Relaxed structures from a DFT study of interstitial H in amorphous In-Ga-Zn oxide (In:Ga:Zn = 10:1:1)

They can include metastable forms and reference structures, such as a clean host or a free molecule. Learned potentials proposed many of the starting structures, and made any amorphous part.

A periodic cell (Ga6HIn60O105Zn6, charge +1), relaxed in r2SCAN:
178
Lattice="13.3438 0 0 0 13.3438 0 0 0 13.3438" pbc="T T T"
O 5.981 0.875 0.097
O 3.259 1.621 0.185
In 8.263 7.013 0.16
In 11.873 1.51 0.308
O 0.359 2.581 0.349
O 4.203 5.941 0.29
O 6.481 9.111 0.342
O 6.933 5.414 0.483
O 9.276 8.977 0.466
Ga 11.14 9.285 0.45
In 3.344 3.896 0.613
O 4.085 11.779 0.722
O 8.07 12.129 0.676
O 1.195 10.687 0.775
O 11.449 11.106 0.841
In 6.642 2.993 1.112
O 12.817 5.112 1.166
O 10.672 2.918 1.288
Ga 1.723 8.956 1.257
In 5.212 10.227 1.578
In 4.707 0.204 1.729
O 11.675 8.12 1.735
O 3.51 9.015 1.679
In 9.957 12.465 1.702
In 11.096 6.059 1.758
Zn 0.288 3.55 1.976
In 5.333 5.872 2.003
In 13.217 11.722 2.041
O 11.975 0.157 2.111
O 5.069 3.791 2.223
O 9.023 6.849 2.234
O 2.166 4.171 2.352
O 6.274 1.323 2.729
In 9.246 8.828 2.807
O 1.306 8.136 2.894
O 5.827 11.885 2.896
O 9.138 0.511 3.01
O 3.249 0.98 3.029
In 9.721 2.529 3.046
O 7.901 3.574 2.96
O 9.381 10.874 2.975
O 10.482 4.775 3.399
In 1.672 5.997 3.389
O 3.788 6.436 3.362
O 6.63 6.263 3.545
O 12.553 10.384 3.524
O 5.439 9.089 3.607
O 0.271 2.717 3.717
In 12.693 8.278 3.763
In 3.285 8.684 3.766
O 0.744 12.687 3.753
In 7.389 13.126 3.798
In 8.527 5.431 3.873
O 12.979 6.127 3.855
In 2.521 2.823 4.01
In 12.506 0.806 4.153
In 6.211 2.876 4.169
O 10.673 8.369 4.341
O 3.163 10.701 4.431
Zn 10.643 10.805 4.404
In 2.756 12.913 4.444
In 12.207 4.211 4.489
Ga 6.462 7.822 4.475
O 11.058 2.314 4.63
O 8.022 8.737 4.651
In 5.356 10.909 4.746
O 4.394 3.507 4.938
O 11.569 12.372 5.143
O 1.987 4.79 5.204
O 7.091 1.199 5.421
In 3.987 5.679 5.415
O 2.775 7.489 5.393
In 0.079 11.223 5.357
O 7.164 11.782 5.584
O 2.654 1.574 5.719
O 7.294 3.947 5.746
O 0.193 9.078 5.721
O 4.487 12.665 5.673
O 8.825 6.32 5.777
Ga 9.47 8.196 5.771
O 5.677 7.06 5.971
O 12.972 1.13 6.247
O 9.858 10.235 6.168
O 1.696 12.254 6.271
O 12.38 4.458 6.53
O 4.958 10.031 6.629
In 8.271 2.283 6.821
Zn 0.852 5.142 6.778
In 4.108 2.713 6.942
In 6.04 13.205 6.936
In 11.384 2.171 6.959
O 9.909 3.576 7.049
In 6.938 5.589 6.959
In 1.812 8.225 6.982
O 9.833 0.683 7.11
In 3.349 11.267 7.064
In 10.743 12.164 7.119
In 1.362 0.809 7.188
O 10.514 7.682 7.227
In 8.044 10.634 7.198
O 4.633 4.758 7.276
In 10.465 5.56 7.278
In 12.195 8.799 7.374
O 12.501 11.004 7.398
O 0.205 7.059 7.609
O 5.816 1.773 7.798
In 5.402 8.401 7.766
O 7.546 8.757 7.884
O 3.42 7.647 8.248
O 1.999 10.004 8.184
O 2.683 1.997 8.401
O 4.299 12.544 8.448
O 1.869 5.023 8.499
O 8.522 5.614 8.479
O 7 12.029 8.474
O 6.087 6.602 8.702
O 9.63 11.158 8.707
O 8.316 2.541 8.927
O 12.119 1.908 9.033
In 4.027 5.802 9.035
O 1.166 12.98 9.004
O 11.484 5.492 9.127
In 0.314 11.007 9.231
In 0.194 6.099 9.516
In 7.915 7.426 9.512
O 12.451 9.151 9.469
O 4.911 9.475 9.608
Ga 8.272 4.225 9.677
In 3.094 0.297 9.83
In 6.593 1.845 9.812
In 1.95 3.376 9.883
In 5.476 11.491 9.949
In 11.459 3.582 10.023
In 2.887 9.016 9.959
Zn 8.526 12.177 9.951
H 4.465 3.367 10.245
In 10.548 9.805 10.161
O 12.072 12.093 10.219
In 13.107 0.612 10.341
O 3.85 4.113 10.316
O 9.677 7.943 10.425
O 6.644 4.006 10.481
O 0.146 4.139 10.475
O 1.634 7.382 10.506
O 4.703 1.504 10.597
O 7.53 0.22 10.816
O 1.651 1.534 10.921
O 9.643 4.503 10.856
Zn 10.666 6.372 10.99
O 4.466 6.708 11.004
O 1.35 10.263 10.992
O 3.763 12.115 11.111
O 6.78 10.424 11.204
O 12.545 6.506 11.488
O 9.547 11.164 11.474
O 7.169 7.16 11.586
In 0.107 8.495 11.563
In 5.599 8.652 11.656
In 5.778 5.295 11.97
O 11.564 3.061 12.063
O 3.592 9.088 12.082
O 11.745 9.558 12.086
In 11.454 11.965 12.211
In 2.769 6.777 12.34
Ga 4.716 1.678 12.393
O 13.099 0.12 12.46
O 2.02 4.765 12.513
In 13.27 4.58 12.561
In 2.776 11.009 12.588
In 8.049 0.48 12.813
O 5.139 3.437 12.825
Zn 1.488 1.299 12.862
In 9.762 3.81 12.915
In 8.029 10.44 12.854
O 10.252 0.205 13.09
O 8.157 2.548 13.128
O 10.051 5.887 13.175
O 1.209 7.856 13.265

A periodic cell (Ga6HIn60O105Zn6, charge +1), relaxed in HSE06:
178
Lattice="13.3438 0 0 0 13.3438 0 0 0 13.3438" pbc="T T T"
O 5.972 0.906 0.134
In 8.286 7.024 0.137
O 3.241 1.676 0.179
In 11.865 1.511 0.303
O 0.334 2.579 0.348
O 4.201 5.953 0.316
O 6.465 9.173 0.339
O 9.267 8.985 0.441
Ga 11.131 9.301 0.436
O 6.931 5.478 0.477
In 3.354 3.919 0.624
O 4.099 11.79 0.727
O 8.081 12.152 0.652
O 1.221 10.704 0.794
O 11.456 11.119 0.817
In 6.632 2.967 1.143
O 12.803 5.106 1.153
O 10.645 2.89 1.279
Ga 1.741 8.967 1.266
In 5.204 10.243 1.599
In 11.106 6.072 1.725
O 11.661 8.132 1.722
O 3.525 9.017 1.689
In 9.954 12.471 1.695
In 4.724 0.194 1.757
Zn 0.316 3.56 1.964
In 5.341 5.874 2.011
In 13.215 11.72 2.047
O 11.973 0.147 2.114
O 5.096 3.805 2.229
O 9.045 6.868 2.209
O 2.188 4.166 2.37
O 6.27 1.334 2.773
In 9.275 8.827 2.794
O 1.327 8.131 2.894
O 9.426 10.857 2.943
O 5.839 11.894 2.918
O 9.119 0.495 3.016
O 3.26 0.958 3.037
In 9.721 2.508 3.039
O 7.917 3.572 3.009
O 10.503 4.795 3.361
In 1.695 5.993 3.398
O 3.803 6.432 3.383
O 6.658 6.272 3.523
O 12.583 10.376 3.521
O 5.45 9.095 3.627
O 0.27 2.73 3.711
In 8.56 5.461 3.818
O 13.01 6.131 3.843
In 12.715 8.273 3.756
In 3.299 8.684 3.768
O 0.736 12.691 3.757
In 7.379 13.137 3.831
In 2.527 2.811 4.013
In 12.514 0.81 4.151
In 6.228 2.884 4.209
O 10.7 8.399 4.329
O 3.189 10.725 4.333
Zn 10.651 10.793 4.405
In 2.756 12.885 4.431
In 12.204 4.216 4.461
Ga 6.473 7.816 4.469
O 11.061 2.314 4.609
O 8.052 8.7 4.626
In 5.336 10.909 4.761
O 4.398 3.495 4.94
O 1.999 4.803 5.204
O 11.582 12.36 5.153
In 3.984 5.678 5.43
O 2.808 7.514 5.408
In 0.071 11.21 5.357
O 7.102 1.184 5.461
O 7.136 11.766 5.605
O 2.652 1.567 5.711
O 8.849 6.288 5.747
Ga 9.496 8.178 5.743
O 0.198 9.073 5.727
O 4.466 12.642 5.708
O 7.262 3.905 5.825
O 5.702 7.041 5.964
O 12.992 1.163 6.234
O 9.83 10.241 6.169
O 1.7 12.222 6.255
O 12.357 4.507 6.482
O 4.87 9.982 6.606
In 8.298 2.274 6.828
Zn 0.835 5.151 6.759
In 4.093 2.71 6.937
In 6.97 5.599 6.945
In 11.39 2.141 6.967
In 1.828 8.221 6.988
In 6.024 13.197 6.95
O 9.859 0.662 7.115
O 9.938 3.55 7.086
In 3.337 11.267 7.1
In 10.738 12.13 7.115
In 1.368 0.775 7.164
O 10.545 7.66 7.183
In 8.04 10.632 7.219
O 4.577 4.75 7.279
In 10.484 5.542 7.272
In 12.213 8.782 7.382
O 12.497 10.988 7.399
O 0.226 7.081 7.634
O 5.742 1.732 7.823
In 5.381 8.388 7.763
O 7.506 8.774 7.903
O 1.998 9.986 8.194
O 3.418 7.622 8.27
O 2.664 1.966 8.377
O 1.823 5.006 8.483
O 8.526 5.62 8.476
O 6.972 12.017 8.483
O 4.278 12.521 8.476
O 6.089 6.589 8.678
O 9.618 11.158 8.712
O 8.252 2.553 8.905
O 12.123 1.914 9.044
In 4.046 5.788 9.048
O 1.164 12.962 8.988
O 11.506 5.471 9.117
In 0.31 10.989 9.236
In 0.211 6.093 9.523
In 7.9 7.43 9.502
O 12.433 9.16 9.463
O 4.901 9.459 9.612
Ga 8.263 4.226 9.67
In 3.089 0.296 9.836
In 6.555 1.859 9.809
In 1.913 3.348 9.812
In 11.477 3.581 10.037
In 2.882 8.999 9.97
In 5.446 11.467 9.951
Zn 8.501 12.179 9.962
In 10.545 9.806 10.166
O 12.082 12.08 10.225
In 13.106 0.591 10.319
H 4.412 3.362 10.29
O 3.785 4.097 10.293
O 9.677 7.942 10.372
O 6.642 4.024 10.493
O 0.159 4.138 10.494
O 1.639 7.374 10.524
O 4.69 1.508 10.627
O 7.552 0.273 10.82
O 9.646 4.48 10.837
O 1.636 1.524 10.888
Zn 10.679 6.373 10.925
O 4.473 6.684 11.023
O 1.354 10.245 10.987
O 3.747 12.114 11.116
O 6.765 10.453 11.208
O 12.548 6.51 11.47
O 9.547 11.16 11.471
O 7.173 7.207 11.575
In 0.113 8.49 11.57
In 5.604 8.674 11.671
In 5.795 5.31 11.993
O 11.558 3.082 12.07
O 3.606 9.097 12.077
O 11.748 9.542 12.078
In 11.438 11.986 12.202
O 13.064 0.145 12.428
Ga 4.71 1.706 12.419
In 2.775 6.771 12.353
In 13.271 4.585 12.563
O 2.005 4.798 12.582
In 2.792 11.003 12.595
In 8.047 0.505 12.812
Zn 1.481 1.349 12.83
O 5.148 3.461 12.84
In 9.761 3.807 12.909
In 8.017 10.46 12.853
O 10.246 0.212 13.091
O 8.152 2.562 13.17
O 10.04 5.871 13.171
O 1.235 7.886 13.259

A periodic cell (Ga6HIn60O105Zn6, charge -1), relaxed in r2SCAN:
178
Lattice="13.3438 0 0 0 13.3438 0 0 0 13.3438" pbc="T T T"
O 6.042 0.909 0.063
O 3.38 1.606 0.201
In 8.312 6.983 0.162
In 11.934 1.463 0.272
O 0.422 2.554 0.35
O 4.148 5.92 0.335
O 6.924 5.416 0.45
O 6.509 9.122 0.411
O 9.305 8.948 0.52
Ga 11.162 9.275 0.504
In 3.381 3.88 0.59
O 4.094 11.803 0.73
O 8.065 12.139 0.676
O 1.225 10.698 0.807
O 11.469 11.095 0.908
In 6.648 3.004 0.994
O 12.9 5.146 1.116
O 10.862 2.989 1.203
Ga 1.771 8.972 1.266
In 5.245 10.264 1.599
In 4.657 0.254 1.688
O 11.748 8.094 1.744
O 3.551 9.036 1.708
In 9.924 12.459 1.696
In 11.145 6.041 1.752
Zn 0.166 3.532 1.962
In 5.345 5.911 1.975
In 13.226 11.75 2.049
O 5.061 3.807 2.148
O 11.939 0.166 2.161
O 9.066 6.835 2.249
O 2.099 4.143 2.291
O 6.212 1.338 2.674
In 9.591 2.53 2.693
O 7.83 3.598 2.803
In 9.202 8.815 2.832
O 1.331 8.135 2.896
O 5.749 11.919 2.918
O 9.078 0.517 3.003
O 3.19 1.001 3.042
O 9.38 10.863 2.979
O 10.447 4.698 3.305
In 1.632 5.985 3.303
O 3.756 6.415 3.336
O 6.65 6.365 3.465
O 12.602 10.411 3.542
O 0.098 2.748 3.724
In 12.713 8.296 3.748
O 5.438 9.122 3.685
O 12.921 6.135 3.762
In 3.286 8.716 3.783
O 0.696 12.735 3.792
In 7.294 13.172 3.792
In 2.37 2.826 3.95
In 8.496 5.407 3.875
In 6.055 2.931 4.03
In 12.444 0.77 4.23
O 10.713 8.491 4.338
O 10.882 2.272 4.389
O 3.061 10.751 4.4
Zn 10.655 10.791 4.4
In 12.109 4.273 4.509
Ga 6.443 7.824 4.537
In 2.684 12.979 4.51
O 8.059 8.642 4.713
In 5.254 10.962 4.781
O 4.235 3.5 4.856
H 10.265 2.089 5.137
O 1.889 4.838 5.181
O 11.562 12.329 5.269
O 6.877 1.28 5.382
O 7.27 4.188 5.396
In 3.957 5.696 5.369
O 2.833 7.52 5.404
In 0.122 11.18 5.375
O 7.087 11.82 5.54
O 2.302 1.625 5.688
O 9.202 6.22 5.704
O 0.234 9.043 5.714
O 4.391 12.705 5.732
Ga 9.561 8.13 5.77
O 5.712 7.002 6.013
O 9.787 10.262 6.132
O 12.626 1.299 6.322
O 1.616 12.33 6.346
In 8.288 2.528 6.399
O 12.233 4.656 6.501
O 4.793 9.977 6.596
In 3.741 2.775 6.84
Zn 0.79 5.222 6.776
In 1.904 8.303 6.978
In 5.982 13.305 6.968
In 6.801 5.392 7.107
O 4.564 4.76 7.199
In 7.984 10.607 7.155
In 3.319 11.355 7.166
In 1.041 0.882 7.278
O 10.537 7.791 7.31
In 10.789 11.83 7.256
In 10.529 5.633 7.402
O 12.612 10.878 7.446
In 10.966 1.776 7.511
In 12.307 8.72 7.466
O 0.339 7.082 7.628
O 5.301 1.772 7.706
In 5.41 8.425 7.807
O 7.505 8.745 7.889
O 9.85 0.125 8.07
O 7.387 3.425 8.113
O 2.006 10.032 8.234
O 3.444 7.699 8.29
O 7.049 12.077 8.338
O 2.468 2.009 8.402
O 10.118 3.503 8.395
O 8.604 5.793 8.425
O 1.902 5.016 8.487
O 4.388 12.509 8.51
O 6.064 6.564 8.758
O 9.583 10.865 8.777
In 3.972 5.828 9.019
O 12.389 1.85 9.098
O 1.198 12.942 9.054
O 11.645 5.689 9.191
In 0.334 10.984 9.323
In 5.787 2.81 9.449
Ga 8.534 4.209 9.452
In 7.923 7.453 9.539
Zn 8.75 12.536 9.513
In 0.328 6.122 9.563
O 12.492 9.117 9.567
O 4.975 9.577 9.629
In 3.144 0.29 9.789
In 11.597 3.647 9.947
In 2.146 3.416 10.029
O 4.144 4.017 10.021
In 2.973 9.101 9.995
In 5.737 11.709 10.091
In 10.532 9.72 10.264
O 12.132 12.108 10.281
In 13.233 0.587 10.474
O 0.258 4.135 10.457
O 1.719 7.424 10.528
O 9.669 7.881 10.55
O 4.846 1.31 10.557
O 7.035 4.051 10.615
O 9.742 4.557 10.84
O 7.508 13.221 10.773
O 1.782 1.519 11.009
Zn 10.768 6.368 11.017
O 4.495 6.696 11.027
O 1.394 10.265 11.054
O 3.811 12.115 11.125
O 6.823 10.349 11.261
O 12.652 6.473 11.572
O 7.176 7.182 11.614
In 0.166 8.472 11.615
O 9.678 11.065 11.621
In 5.622 8.681 11.679
In 5.869 5.308 11.882
O 11.652 2.984 11.974
O 3.621 9.089 12.13
O 11.831 9.514 12.17
Ga 4.796 1.66 12.305
O 2.137 4.665 12.348
In 2.819 6.776 12.337
In 11.499 11.908 12.255
In 0.005 4.535 12.535
O 13.225 0.035 12.574
In 2.813 11.039 12.593
In 8.05 0.41 12.673
O 5.172 3.448 12.722
In 9.837 3.777 12.798
Zn 1.591 1.254 12.938
In 8.087 10.432 12.865
O 10.305 0.183 13.088
O 10.089 5.846 13.205
O 8.345 2.433 13.292
O 1.278 7.825 13.308

A periodic cell (Ga6HIn60O105Zn6, charge -1), relaxed in HSE06:
178
Lattice="13.3438 0 0 0 13.3438 0 0 0 13.3438" pbc="T T T"
O 6.085 0.966 0.059
O 8.411 2.492 0.125
O 3.401 1.632 0.189
In 8.322 7 0.165
In 11.972 1.457 0.286
O 0.441 2.549 0.354
O 6.875 5.517 0.433
O 4.043 5.947 0.442
O 6.486 9.214 0.408
O 9.265 8.96 0.506
Ga 11.126 9.28 0.491
In 3.378 3.899 0.596
O 8.097 12.223 0.616
O 4.092 11.845 0.699
O 1.245 10.701 0.811
O 11.475 11.091 0.893
In 6.63 2.986 1.027
O 12.892 5.15 1.095
O 10.918 2.977 1.223
Ga 1.778 8.971 1.281
In 5.226 10.321 1.605
In 4.648 0.285 1.672
In 11.143 6.039 1.734
In 9.926 12.461 1.702
O 11.688 8.101 1.756
O 3.54 9.118 1.771
Zn 0.165 3.54 1.955
In 5.329 5.914 1.993
In 13.227 11.734 2.05
O 11.956 0.139 2.175
O 5.071 3.82 2.154
O 9.064 6.839 2.246
O 2.106 4.135 2.306
In 9.571 2.512 2.634
O 6.172 1.348 2.697
O 7.828 3.59 2.84
In 9.238 8.796 2.829
O 1.351 8.114 2.904
O 9.414 10.837 2.947
O 5.752 11.917 2.945
O 9.044 0.509 2.993
O 3.176 0.991 3.031
O 10.448 4.711 3.275
In 1.641 5.97 3.297
O 3.754 6.42 3.377
O 6.657 6.358 3.454
O 12.675 10.378 3.524
O 0.103 2.76 3.727
In 12.722 8.28 3.743
O 5.441 9.121 3.727
O 12.936 6.131 3.752
In 3.295 8.712 3.82
O 0.715 12.725 3.781
In 7.267 13.218 3.825
In 8.504 5.404 3.876
In 2.369 2.82 3.953
In 6.055 2.95 4.052
In 12.454 0.757 4.221
O 10.883 2.252 4.328
O 10.741 8.559 4.361
Zn 10.632 10.763 4.42
In 12.086 4.271 4.479
Ga 6.457 7.805 4.538
In 2.684 12.995 4.514
O 3.069 10.695 4.593
O 8.084 8.598 4.688
In 5.313 10.948 4.813
O 4.227 3.487 4.867
H 10.272 2.1 5.077
O 1.896 4.869 5.185
O 11.588 12.281 5.245
O 6.855 1.308 5.398
O 7.261 4.203 5.414
In 3.945 5.694 5.386
In 0.124 11.149 5.362
O 2.924 7.563 5.476
O 7.096 11.863 5.605
O 2.313 1.619 5.68
O 9.287 6.212 5.66
O 0.228 9.014 5.731
O 4.406 12.703 5.686
Ga 9.575 8.125 5.762
O 5.745 6.976 6.021
O 9.717 10.266 6.169
O 12.629 1.284 6.309
O 1.592 12.323 6.325
In 8.31 2.535 6.381
O 12.217 4.646 6.464
O 4.941 10.033 6.684
Zn 0.765 5.197 6.771
In 3.753 2.756 6.852
In 1.88 8.252 7.004
In 3.284 11.274 7.032
In 5.951 13.296 6.973
In 6.756 5.324 7.141
In 1.039 0.849 7.25
O 4.544 4.747 7.192
In 10.788 11.808 7.226
O 10.539 7.781 7.303
In 7.966 10.646 7.269
In 10.526 5.619 7.392
O 12.601 10.858 7.443
In 10.977 1.795 7.484
In 12.302 8.706 7.476
O 0.32 7.062 7.65
O 5.268 1.729 7.748
In 5.397 8.353 7.778
O 9.839 0.137 7.876
O 7.463 8.788 7.981
O 7.384 3.379 8.118
O 2.019 9.994 8.219
O 3.438 7.647 8.311
O 2.442 1.974 8.368
O 10.129 3.498 8.396
O 8.591 5.76 8.407
O 6.992 12.132 8.449
O 4.279 12.452 8.431
O 1.889 4.995 8.485
O 6.055 6.527 8.761
O 9.565 10.965 8.816
In 3.977 5.776 9.046
O 1.162 12.927 9.035
O 12.339 1.821 9.123
O 11.652 5.651 9.173
In 0.332 10.961 9.318
Ga 8.545 4.168 9.444
In 5.846 2.714 9.495
In 7.918 7.419 9.522
Zn 8.781 12.739 9.463
In 0.327 6.085 9.569
O 12.457 9.126 9.559
O 4.963 9.447 9.654
In 3.125 0.275 9.754
O 4.137 3.915 9.948
In 5.507 11.503 9.922
In 2.131 3.379 9.979
In 11.588 3.623 9.959
In 2.941 9.04 9.999
In 10.508 9.744 10.259
O 12.141 12.074 10.307
In 13.226 0.559 10.459
O 0.262 4.106 10.452
O 1.701 7.387 10.544
O 9.671 7.885 10.488
O 4.86 1.228 10.584
O 7.027 4.071 10.596
O 8.075 0.631 10.664
O 9.74 4.54 10.845
O 1.785 1.497 10.973
Zn 10.768 6.367 10.954
O 1.379 10.206 11.037
O 3.701 12.027 11.032
O 4.471 6.609 11.056
O 6.676 10.559 11.341
O 12.645 6.453 11.552
O 7.166 7.266 11.6
In 0.146 8.448 11.62
In 5.634 8.742 11.719
O 9.666 11.036 11.659
In 5.91 5.32 11.867
O 11.671 3.013 11.993
O 3.628 9.077 12.127
O 11.813 9.476 12.166
Ga 4.821 1.695 12.306
In 2.802 6.742 12.348
In 11.48 11.916 12.259
O 2.125 4.657 12.367
O 13.23 0.049 12.549
In 0.006 4.52 12.527
In 2.8 11.012 12.585
In 8.156 0.519 12.652
O 5.181 3.486 12.728
In 9.876 3.784 12.812
Zn 1.609 1.28 12.903
In 8.052 10.49 12.873
O 10.363 0.19 13.133
O 10.066 5.842 13.216
O 1.292 7.848 13.303

A periodic cell (Ga6HIn60O105Zn6, charge +1), relaxed in r2SCAN:
178
Lattice="13.3438 0 0 0 13.3438 0 0 0 13.3438" pbc="T T T"
O 5.982 0.804 0.227
O 3.315 1.438 0.196
In 8.304 7.014 0.163
In 11.894 1.51 0.303
O 0.399 2.583 0.342
O 4.151 5.88 0.284
O 6.467 9.231 0.36
In 3.364 3.75 0.53
O 6.914 5.483 0.539
O 9.309 8.986 0.48
Ga 11.172 9.31 0.464
O 4.144 11.91 0.709
O 8.101 12.11 0.682
O 1.201 10.699 0.815
O 11.472 11.128 0.864
In 6.603 2.855 1.124
O 12.865 5.129 1.092
O 10.684 2.921 1.275
Ga 1.758 8.963 1.259
In 5.228 10.315 1.622
In 11.139 6.068 1.697
O 11.729 8.124 1.72
O 3.543 9.071 1.664
In 9.955 12.495 1.695
In 4.743 0.24 1.95
Zn 0.28 3.575 1.957
In 5.318 5.796 2.005
O 11.969 0.19 2.129
O 4.985 3.712 2.055
In 13.224 11.754 2.075
O 9.06 6.879 2.219
O 2.174 4.178 2.288
In 9.269 8.864 2.801
O 6.32 1.351 2.892
O 1.336 8.157 2.893
O 9.163 0.537 3.047
In 9.72 2.567 3.043
O 7.88 3.599 3.025
O 9.385 10.913 2.994
O 5.846 11.941 2.957
O 3.218 1.011 3.103
O 10.505 4.794 3.338
O 3.804 6.459 3.331
In 1.702 6.012 3.357
O 12.557 10.413 3.547
O 6.612 6.244 3.573
O 5.454 9.143 3.632
O 0.226 2.757 3.699
In 8.56 5.493 3.824
O 13.01 6.146 3.822
In 12.725 8.305 3.762
In 3.3 8.759 3.76
O 0.715 12.732 3.8
In 7.464 13.104 3.904
In 2.527 2.871 3.971
In 12.466 0.849 4.168
O 3.192 10.838 4.189
O 10.708 8.381 4.322
In 6.328 2.858 4.379
Zn 10.656 10.835 4.412
In 12.211 4.263 4.471
Ga 6.47 7.849 4.455
In 2.723 12.949 4.525
O 8.07 8.695 4.631
O 11.001 2.394 4.712
In 5.287 10.967 4.801
O 4.433 3.556 4.867
O 2.011 4.813 5.202
O 11.551 12.406 5.167
In 4.031 5.761 5.372
O 2.785 7.535 5.36
In 0.077 11.264 5.386
O 7.174 1.181 5.588
O 7.129 11.758 5.577
O 2.538 1.662 5.716
O 0.233 9.12 5.725
O 8.92 6.288 5.769
Ga 9.525 8.198 5.759
O 4.441 12.693 5.82
O 7.432 3.915 5.916
O 5.725 7.132 5.985
O 12.957 1.12 6.236
O 9.884 10.25 6.163
O 1.71 12.269 6.333
O 12.337 4.478 6.524
O 4.685 9.955 6.554
Zn 0.859 5.184 6.784
In 3.871 2.888 6.89
In 11.445 2.228 6.987
In 8.363 2.266 7.01
In 6.952 5.652 6.975
In 1.877 8.284 6.982
In 6.008 13.317 7.042
O 9.894 0.732 7.196
In 1.312 0.847 7.245
O 4.662 4.858 7.197
O 10.552 7.72 7.233
In 8.087 10.667 7.18
In 10.778 12.195 7.159
In 10.465 5.592 7.342
In 3.352 11.359 7.282
In 12.249 8.816 7.389
O 12.524 11.032 7.422
O 0.263 7.091 7.59
O 10.011 3.533 7.713
O 5.439 1.861 7.758
In 5.417 8.518 7.81
O 7.549 8.817 7.911
O 1.967 10.031 8.242
O 3.449 7.723 8.286
O 2.566 2.086 8.43
O 7.051 12.063 8.387
O 1.902 5.066 8.501
O 8.531 5.682 8.49
O 6.083 6.694 8.71
O 9.681 11.161 8.724
O 4.359 12.567 8.65
O 12.237 1.884 9.012
O 7.814 2.575 8.989
In 4.043 5.857 9.016
O 1.255 12.987 9.059
O 11.54 5.577 9.155
In 0.319 11.046 9.275
In 0.245 6.12 9.512
O 12.484 9.17 9.491
In 5.802 2.745 9.637
Ga 8.355 4.213 9.636
In 7.891 7.465 9.569
O 4.877 9.706 9.601
In 3.14 0.469 9.82
In 11.504 3.579 9.922
O 4.126 4.037 9.995
In 2.918 9.068 9.995
Zn 8.589 12.138 9.973
In 2.127 3.507 10.081
In 5.721 11.657 10.08
In 10.568 9.764 10.181
O 12.118 12.17 10.236
In 13.189 0.663 10.391
O 0.176 4.137 10.421
O 1.659 7.422 10.521
O 9.694 7.914 10.452
O 6.79 4.388 10.569
O 9.724 4.429 10.812
O 4.734 1.472 10.857
O 1.689 1.591 10.991
Zn 10.725 6.355 10.977
O 4.452 6.813 11.024
O 1.385 10.335 11.042
O 7.277 13.07 10.963
O 6.946 10.236 11.102
O 3.867 12.416 11.415
O 12.601 6.504 11.514
O 9.638 11.134 11.498
In 0.139 8.5 11.584
O 7.174 7.238 11.654
In 5.595 8.721 11.696
H 4.989 2.857 11.982
O 11.602 3.008 12.014
In 5.787 5.455 12.03
O 3.612 9.203 12.099
O 11.799 9.567 12.107
In 11.5 11.973 12.22
O 2.106 4.62 12.306
In 2.758 6.725 12.325
Ga 4.558 0.525 12.441
O 13.156 0.101 12.519
In 13.287 4.514 12.501
O 5.178 3.476 12.713
In 2.751 11.047 12.659
In 8.013 0.427 12.761
In 8.067 10.44 12.833
Zn 1.517 1.234 12.926
In 9.775 3.747 12.863
O 10.262 0.213 13.067
O 8.158 2.486 13.167
O 10.05 5.836 13.151
O 1.262 7.846 13.273
